Relaxed structures: amorphous Si45Y29Al17B9 oxide

A learned potential made each cell by melting and quenching, and DFT then relaxed it at 0 K.

A cell of the glass, with its volume free (Al6B3O64Si17Y11), relaxed in r2SCAN+rVV10:
101
Lattice="10.9241 0 0 0 10.9241 0 0 0 10.9241" pbc="T T T"
O 1.221 2.49 0.047
O 6.564 5.35 0.286
B 0.451 1.363 0.438
O 7.415 7.929 0.386
O 10.492 8.997 0.447
Y 6.237 1.4 0.608
Al 3.055 10.855 0.728
Si 1.684 3.853 0.798
O 1.367 0.277 1.08
Si 7.434 6.473 1.135
O 8.957 5.945 1.213
O 10.291 1.77 1.33
Y 8.983 3.729 1.597
O 3.082 3.803 1.571
Y 10.705 7.304 1.668
O 8.322 0.141 1.779
O 0.39 4.241 1.794
Y 4.971 4.743 2.037
O 6.781 3.09 2.095
O 3.697 10.546 2.272
O 1.716 8.492 2.444
Si 9.533 0.903 2.542
O 6.571 6.409 2.469
O 5.797 0.893 2.951
O 3.742 6.692 3.014
O 9.331 8.123 3.021
O 5.832 9.098 3.091
O 8.85 2.168 3.336
Si 4.993 10.424 3.32
O 10.584 0.117 3.402
O 1.058 6.304 3.37
Si 2.329 7.328 3.402
Al 0.484 4.688 3.49
Y 1.676 10.495 3.573
Al 7.041 1.97 3.671
O 9.65 4.809 3.799
O 5.219 4.8 4.195
Y 5.581 7.308 4.221
O 1.345 3.772 4.584
Si 9.448 8.415 4.571
B 6.417 4.51 4.699
O 2.377 1.296 4.791
O 4.258 10.338 4.763
O 6.952 3.286 4.907
O 2.43 7.956 4.948
O 0.036 8.945 4.932
O 7.264 5.635 4.959
O 7.504 0.903 5.109
Si 8.925 5.467 5.089
O 8.257 9.284 5.223
O 9.336 6.991 5.396
Si 1.518 2.479 5.477
Si 1.283 8.604 5.937
O 0.118 1.916 6.054
Si 7.773 10.577 6.102
Y 8.858 2.445 6.241
O 5.914 7.493 6.422
O 1.757 10.068 6.399
O 9.045 4.683 6.478
Y 3.644 0.368 6.57
O 2.487 2.826 6.766
O 6.37 10.259 6.869
O 8.998 0.156 7.057
O 0.761 7.604 7.075
O 4.586 4.254 7.428
Y 7.566 6.445 7.523
Al 5.679 8.813 7.507
Si 3.068 3.931 7.814
Y 0.157 0.608 7.91
O 7.37 2.613 7.966
O 1.99 5.126 8.026
O 4.787 1.641 8.226
O 9.14 7.768 8.163
O 4.105 9.219 8.253
O 9.842 2.416 8.433
Al 5.755 3.293 8.365
Si 10.7 7.891 8.362
O 2.371 0.725 8.599
O 6.711 4.968 8.825
O 6.562 8.18 8.898
O 0.234 9.383 8.869
Si 8.452 2.519 9.222
Si 3.518 1.639 9.273
O 3.105 3.212 9.3
Si 1.687 5.986 9.361
O 0.251 6.737 9.433
O 2.8 7.156 9.368
Si 3.534 8.539 9.622
B 6.855 4.414 10.135
O 10.825 0.545 10.24
O 8.061 1.293 10.202
O 5.913 3.258 10.208
O 8.291 3.821 10.282
Si 6.235 8.638 10.418
O 2.546 9.548 10.489
Al 0.767 9.921 10.532
O 4.01 1.078 10.747
O 1.708 5.16 10.735
O 4.702 8.228 10.724
O 6.466 10.2 10.681
Y 8.74 10.205 10.801

A cell of the glass, with its volume free (Al6B4O62Si16Y10), relaxed in r2SCAN+rVV10:
98
Lattice="10.7535 0 0 0 10.7535 0 0 0 10.7535" pbc="T T T"
O 2.473 1.726 0.09
O 4.646 6.292 0.226
O 10.55 1.973 0.466
B 5.181 5.124 0.505
Al 3.673 7.619 0.838
O 7.183 8.377 0.993
Y 8.31 4.791 1.07
Al 8.946 8.11 1.102
O 4.497 4.134 1.268
O 2.5 9.114 1.321
O 1.286 4.747 1.604
O 9.571 9.619 1.646
O 9.459 6.623 1.811
Y 1.373 2.205 1.949
O 2.638 6.658 1.985
O 6.919 6.065 2.275
Si 6.454 7.649 2.285
O 4.842 7.926 2.267
B 1.867 5.677 2.489
B 4.176 4 2.567
O 0.902 10.692 2.748
Si 2.32 9.815 2.754
O 9.199 3.934 2.876
O 3.298 3.081 3.031
O 3.531 0.015 3.129
Si 10.101 10.026 3.084
O 4.749 4.963 3.477
O 7.098 8.072 3.746
O 1.818 5.578 3.832
O 0.768 2.88 3.929
Y 8.664 6.343 3.855
O 10.313 8.579 3.938
O 2.088 8.719 3.989
O 9.365 0.257 4.074
Y 3.707 7.064 4.112
Si 10.102 3.603 4.178
Al 4.282 10.551 4.726
O 7.192 4.537 4.769
Si 5.58 4.632 4.862
O 10.263 5.088 4.887
O 5.709 0.754 5.017
Si 0.778 8.532 5.039
O 4.609 8.855 5.1
Y 2.813 2.79 5.238
O 9.308 2.762 5.357
O 4.896 3.386 5.544
Al 1.171 5.485 5.571
O 3.038 0.629 5.672
O 5.341 6.101 5.699
O 1.01 7.202 5.84
O 3.005 5.333 5.946
O 8.505 7.063 5.911
Y 6.557 8.372 6.032
O 0.622 9.817 6.002
Al 7.998 3.656 6.066
Y 9.481 0.579 6.169
Si 6.305 0.94 6.49
O 0.848 1.567 6.453
O 7.367 10.427 6.647
O 1.059 4.077 6.695
O 7.238 2.276 6.838
Al 1.89 0.03 6.891
Si 4.197 5.757 6.981
O 8.084 4.822 7.401
Si 8.536 6.429 7.401
O 3.749 7.2 7.507
O 5.116 1.012 7.599
Si 0.902 2.748 7.562
O 2.941 9.691 7.861
O 4.904 4.794 8.002
O 10.024 6.49 8.116
O 7.462 7.387 8.115
O 5.527 8.987 8.142
O 9.397 10.036 8.246
O 2.371 2.444 8.27
Si 3.992 8.55 8.377
O 0.845 0.191 8.501
O 10.366 2.665 8.529
B 10.691 9.924 8.576
Y 6.545 3.623 8.857
O 0.564 8.755 9.047
Si 5.25 0.923 9.24
Y 7.433 9.333 9.256
Si 10.554 7.355 9.378
O 6.813 0.763 9.519
O 4.646 2.51 9.599
Si 3.017 2.772 9.749
O 3.481 8.27 9.91
O 2.371 4.263 10.041
O 4.342 10.695 10.047
Si 9.899 2.876 10.085
Y 2.312 10.218 10.099
O 8.33 3.159 10.156
O 0.957 6.572 10.237
O 9.238 7.874 10.159
O 10.411 4.44 10.434
O 6.375 4.709 10.708
Si 1.133 5.047 10.736

A cell of the glass, with its volume free (Al6B3O62Si16Y11), relaxed in r2SCAN+rVV10:
98
Lattice="10.7977 0 0 0 10.7977 0 0 0 10.7977" pbc="T T T"
O 7.502 6.407 0.04
O 9.495 3.815 0.219
Si 10.626 8.234 0.348
O 2.573 5.925 0.442
Si 3.428 4.594 0.467
O 5.597 0.274 0.64
O 0.999 9.438 0.598
O 2.757 3.153 0.921
O 9.229 8.783 0.88
Y 7.672 10.287 1.028
O 0.01 6.917 1.196
O 8.208 1.828 1.324
O 3.252 10.59 1.415
B 9.717 4.424 1.479
O 4.701 8.236 1.54
Y 0.885 2.365 1.839
Y 6.694 3.528 1.765
O 4.458 4.435 1.758
Si 4.671 0.53 1.935
O 0.177 4.463 2.014
Si 1.829 9.898 1.998
O 8.563 4.85 2.103
O 4.607 2.142 2.181
B 3.674 3.201 2.173
Y 8.539 7.06 2.28
O 7.082 8.765 2.509
B 8.592 1.528 2.726
O 8.945 0.138 2.823
O 1.199 0.351 2.818
Si 5.638 8.095 2.82
Y 1.36 6.386 2.924
O 1.927 8.668 3.014
O 9.723 2.382 3.136
O 6.289 6.546 3.095
O 5.363 0.005 3.264
O 2.756 3.3 3.277
O 7.392 1.845 3.569
O 6.425 4.131 3.909
O 10.209 6.764 3.957
O 4.886 8.403 4.261
O 4.303 5.641 4.431
Si 5.902 5.59 4.38
Al 9.282 10.517 4.489
Al 6.334 0.564 4.64
Si 10.119 2.51 4.756
O 0.747 3.254 4.775
O 10.421 9.218 4.831
Si 2.363 2.925 4.861
Al 7.245 3.023 4.992
O 1.954 6.282 5.024
O 8.198 7.916 5.1
Y 1.535 10.397 5.068
O 10.387 0.953 5.169
O 2.662 1.398 5.176
Si 9.778 7.725 5.177
O 7.757 10.518 5.274
O 8.892 3.207 5.518
Si 3.227 5.579 5.669
Si 4.776 8.991 5.75
O 6.135 1.971 5.819
O 6.576 5.784 5.802
O 2.995 3.965 5.911
O 5.246 10.54 5.861
O 3.206 9.084 6.3
O 9.997 7.694 6.848
O 5.68 8.177 6.804
O 4.023 6.104 7.025
Y 7.8 9.027 6.974
Al 5.406 1.021 7.3
Al 5.872 6.369 7.3
O 1.557 10.535 7.538
O 9.422 10.674 7.742
Si 2.969 9.794 7.822
O 1.403 6.717 7.867
O 6.923 0.344 7.997
Si 10.695 7.013 8.192
O 4.249 10.68 8.239
O 4.999 2.396 8.311
O 6.16 4.815 8.252
O 7.372 7.07 8.294
Si 8.349 0.828 8.53
O 9.912 5.758 8.72
O 8.666 2.415 8.869
Si 5.393 3.675 9.13
Y 3.076 6.53 9.056
O 2.831 8.798 9.107
Y 8.206 4.778 9.313
Y 0.235 10.585 9.294
O 5.142 7.21 9.535
O 10.627 8.229 9.458
O 4.024 4.429 9.749
Si 6.759 7.401 9.799
O 8.78 0.344 10.066
O 6.83 8.985 10.132
O 6.406 3.498 10.401
Y 4.626 9.34 10.417
Al 9.279 2.074 10.62
O 0.173 1.495 10.756

A cell of the glass, with its volume free (Al7B3O62Si16Y10), relaxed in r2SCAN+rVV10:
98
Lattice="10.8245 0 0 0 10.8245 0 0 0 10.8245" pbc="T T T"
O 8.915 0.516 0.112
Si 4.796 10.215 0.342
O 3.246 10.815 0.326
O 4.142 3.117 0.389
Si 2.049 9.627 0.376
O 2.565 5.325 0.827
O 6.671 4.494 1.031
Si 6.645 6.158 0.959
O 0.833 10.457 0.997
O 8.277 8.959 1.102
Si 9.255 7.721 1.209
Al 10.217 0.532 1.325
O 2.645 8.419 1.292
O 8.181 6.46 1.534
O 5.313 6.746 1.641
Y 2.438 1.785 1.698
O 7.013 2.11 1.789
O 0.11 2.034 1.946
O 5.148 9.78 1.873
Y 7.178 10.655 1.884
Si 7.162 3.593 2.325
Si 1.914 5.001 2.35
O 0.282 4.863 2.407
O 10.322 7.623 2.5
O 8.68 3.992 2.739
O 2.516 3.609 2.831
O 9.389 10.785 2.771
Al 10.331 3.309 2.985
Y 4.148 8.067 2.961
O 2.318 6.386 3.113
O 2.9 0.537 3.337
Al 1.015 7.547 3.429
O 6.139 4.094 3.502
Y 9.272 5.966 3.785
O 2.016 8.892 3.847
O 7.782 7.372 4.132
Si 8.864 0.436 4.204
O 7.309 0.06 4.256
O 9.116 2.022 4.37
Si 2.201 10.412 4.369
O 5.426 8.78 4.473
O 0.69 0.102 4.75
O 10.526 3.893 4.73
Si 6.227 4.821 4.943
O 0.336 6.736 4.918
Si 6.536 7.785 5.043
O 5.607 6.315 5.071
O 7.817 4.721 5.314
Al 8.562 3.144 5.62
O 9.413 10.587 5.645
O 3.035 10.189 5.765
O 5.234 3.961 5.946
B 1.265 6.276 5.857
B 10.781 10.654 5.871
O 4.857 1.332 6.139
O 2.405 6.948 6.137
Si 0.333 3.683 6.224
O 7.213 2.265 6.394
O 7.072 8.402 6.441
O 1.156 5.043 6.522
Y 7.075 10.608 6.537
O 1.203 2.419 6.657
Si 4.004 0.129 6.849
Si 5.66 2.606 6.794
O 9.674 3.49 6.997
O 0.527 10.499 7.086
Y 4.053 5.652 7.281
O 5.119 9.95 7.364
Y 2.01 8.631 7.639
O 6.119 5.997 7.728
Al 1.339 1.097 7.807
O 2.963 0.52 7.999
O 0.271 7.489 8.112
O 5.31 2.762 8.323
O 3.869 7.507 8.298
O 8.866 1.281 8.477
Y 6.121 8.227 8.505
Al 9.134 3.002 8.664
O 8.506 7.059 8.68
Al 7.407 5.67 8.846
O 7.382 10.11 8.765
O 7.76 3.972 9.142
Si 9.887 7.84 9.112
O 9.787 9.494 9.185
O 3.431 4.999 9.327
O 0.714 1.455 9.362
Si 8.753 10.738 9.39
O 10.43 3.538 9.683
O 1.989 8.886 9.785
B 0.639 2.718 9.86
O 6.481 6.44 10.204
O 4.911 8.898 10.265
Y 6.105 2.661 10.37
Y 3.539 7.161 10.445
O 1.752 3.124 10.6
Si 3.036 4.12 10.606
O 10.135 7.416 10.702
O 5.859 0.542 10.819

A cell of the glass, with its volume free (Al6B3O64Si17Y11), relaxed in r2SCAN+rVV10:
101
Lattice="10.8022 0 0 0 10.8022 0 0 0 10.8022" pbc="T T T"
Si 3.989 5.834 0.127
O 9.522 1.357 0.286
O 7.4 3.058 0.53
O 0.659 10.719 0.528
O 9.424 8.073 0.6
O 6.664 7.744 0.846
O 5.971 0.643 0.882
Al 1.69 1.284 0.906
O 3.785 7.229 0.912
Y 2.24 8.787 0.917
Si 4.665 1.588 1.005
Y 0.518 4.158 1.045
O 5.165 5.116 0.968
O 3.295 0.754 1.225
Si 8.021 8.475 1.329
Al 6.205 3.809 1.523
O 8.003 10.033 1.727
Si 6.812 0.234 2.25
O 5.012 2.648 2.245
O 0.972 2.092 2.274
O 9.718 4.584 2.385
O 1.51 5.539 2.454
Y 5.756 6.605 2.588
O 6.878 4.754 2.829
O 8.236 7.708 2.824
O 0.814 8.248 2.86
O 5.667 10.002 2.912
O 7.314 1.443 3.142
O 3.02 9.504 3.138
Y 10.332 6.304 3.46
Si 0.576 1.486 3.718
Si 2.558 5.368 3.682
O 3.762 6.482 3.741
O 3.206 3.931 3.785
Si 4.347 10.287 3.821
Si 1.57 9.189 3.932
O 3.992 1.005 4.002
Al 4.388 2.681 3.979
Y 8.286 3.402 4.036
O 0.752 10.643 3.996
O 9.847 1.731 4.075
Si 7.826 8.104 4.396
O 6.347 7.464 4.62
O 1.483 2.208 4.804
O 7.796 9.67 4.803
O 5.748 3.289 4.899
O 1.563 5.741 4.986
O 10.073 4.621 5.06
O 9.073 7.409 5.171
O 4.6 9.545 5.228
O 1.919 8.514 5.359
Y 9.353 0.195 5.578
Y 4.065 7.459 5.671
O 7.483 4.91 5.836
Si 0.484 5.003 6.036
Si 6.036 4.305 6.101
O 8.193 1.991 6.248
O 3.554 2.335 6.278
Si 1.951 2.426 6.312
O 4.889 5.389 6.501
Y 6.306 9.756 6.65
O 1.297 3.833 6.811
O 0.147 10.02 6.809
O 10.756 6.115 7.101
Y 8.347 6.456 7.112
O 1.217 1.302 7.243
O 2.885 6.774 7.438
O 8.372 10.178 7.431
B 1.112 10.758 7.391
O 5.968 1.02 7.477
Si 7.237 2.054 7.529
O 6.145 3.365 7.502
Y 1.081 7.964 7.451
O 6.641 7.789 7.601
Al 4.535 2.222 7.743
O 4.57 9.424 7.945
Al 3.892 5.449 7.985
O 2.004 10.004 8.164
O 3.645 3.755 8.404
O 9.521 8.048 8.733
O 3.654 1.087 8.778
Si 3.511 10.3 8.801
O 8.012 2.002 8.943
O 8.337 5.293 8.941
Si 8.73 9.59 8.872
O 4.619 6.173 9.441
Y 5.637 8.239 9.626
O 9.959 10.4 9.558
B 9.324 4.963 9.732
O 7.464 9.429 9.807
Al 3.069 3.276 9.979
Si 10.259 7.504 10.145
O 0.991 7.938 10.054
O 9.649 3.686 10.179
O 3.641 9.53 10.217
O 10.264 5.869 10.281
Si 8.532 2.478 10.4
O 1.599 2.544 10.54
O 4.567 2.652 10.613
B 10.282 0.281 10.684
O 2.696 4.879 10.721

A cell of the glass, with its volume free (Al6B4O62Si16Y10), relaxed in r2SCAN+rVV10:
98
Lattice="11.0437 0 0 0 11.0437 0 0 0 11.0437" pbc="T T T"
Si 4.339 9.703 0.133
O 7.257 11.025 0.13
Si 2.285 2.934 0.214
Al 5.595 6.777 0.175
Si 0.128 0.805 0.535
O 9.471 6.413 0.484
O 0.83 2.251 0.564
O 9.507 1.106 0.718
O 6.446 3.462 0.693
Si 8.651 10.696 0.825
O 1.973 7.427 1.133
O 3.139 3.199 1.549
O 0.5 10.755 1.64
O 4.243 10.103 1.669
Y 8.22 2.871 1.872
O 5.798 6.417 1.881
Y 4.838 4.295 2.077
Si 9.34 6.256 2.093
O 8.723 10.135 2.319
B 2.313 7.318 2.442
O 9.099 4.71 2.518
O 8.119 7.265 2.476
O 3.178 6.293 2.821
O 10.643 6.805 2.859
Y 10.84 9.158 2.926
Si 6.622 7.183 3.052
Al 4.948 9.991 3.234
O 6.114 0.287 3.391
O 1.808 8.16 3.359
O 9.18 1.543 3.45
O 6.523 3.188 3.467
O 6.071 8.635 3.525
Al 5.774 1.793 4.214
O 0.543 2.996 4.209
O 4.195 4.485 4.296
Y 8.051 10.72 4.301
Si 3.375 5.869 4.417
O 6.44 6.309 4.394
O 4.057 1.715 4.531
Si 10.165 2.253 4.544
Y 10.82 5.188 4.624
O 9.218 8.887 4.588
O 3.818 9.886 4.611
O 0.734 10.12 4.852
O 1.949 5.39 5.036
O 9.267 3.472 5.079
O 8.905 6.161 5.111
Y 2.572 3.169 5.286
O 3.846 7.123 5.32
B 0.701 0.303 5.421
Y 7.365 4.521 5.369
Al 3.519 0.307 5.454
O 10.528 0.978 5.54
Y 1.91 8.349 5.541
Si 9.414 7.627 5.581
O 6.709 1.465 5.73
O 1.887 0.914 5.836
O 11 7.405 5.816
Y 5.873 7.744 6.036
O 6.689 9.935 6.052
Si 6.214 0.262 6.752
O 5.8 5.351 6.829
O 8.356 7.925 6.83
O 4.557 0.32 6.897
O 10.911 4.516 6.925
O 4.075 3.145 7.049
B 9.686 4.385 7.222
O 8.433 4.365 7.422
O 2.494 9.243 7.523
Si 4.873 4.399 7.733
O 4.795 8.332 7.929
B 3.634 8.81 7.857
O 6.654 0.539 8.295
Si 8.647 8.311 8.392
O 9.91 9.365 8.429
O 3.706 5.223 8.476
Y 4.499 1.601 8.824
O 5.751 3.599 8.925
O 7.347 8.961 9.028
O 9.075 6.883 9.051
O 2.423 6.911 9.696
Al 6.636 10.406 9.662
Si 3.088 5.465 9.944
Si 10.586 9.693 9.875
O 0.213 0.112 10.063
O 4.924 10.753 10.054
O 3.036 2.016 10.175
Al 6.839 4.139 10.192
O 8.617 4.285 10.192
O 0.474 8.452 10.241
Si 8.64 5.911 10.254
O 6.943 6.012 10.36
O 2.024 4.39 10.499
O 2.866 9.357 10.587
Si 1.936 8.057 10.703
O 4.34 5.56 10.999
O 5.324 8.429 10.993
O 9.403 9.568 10.979
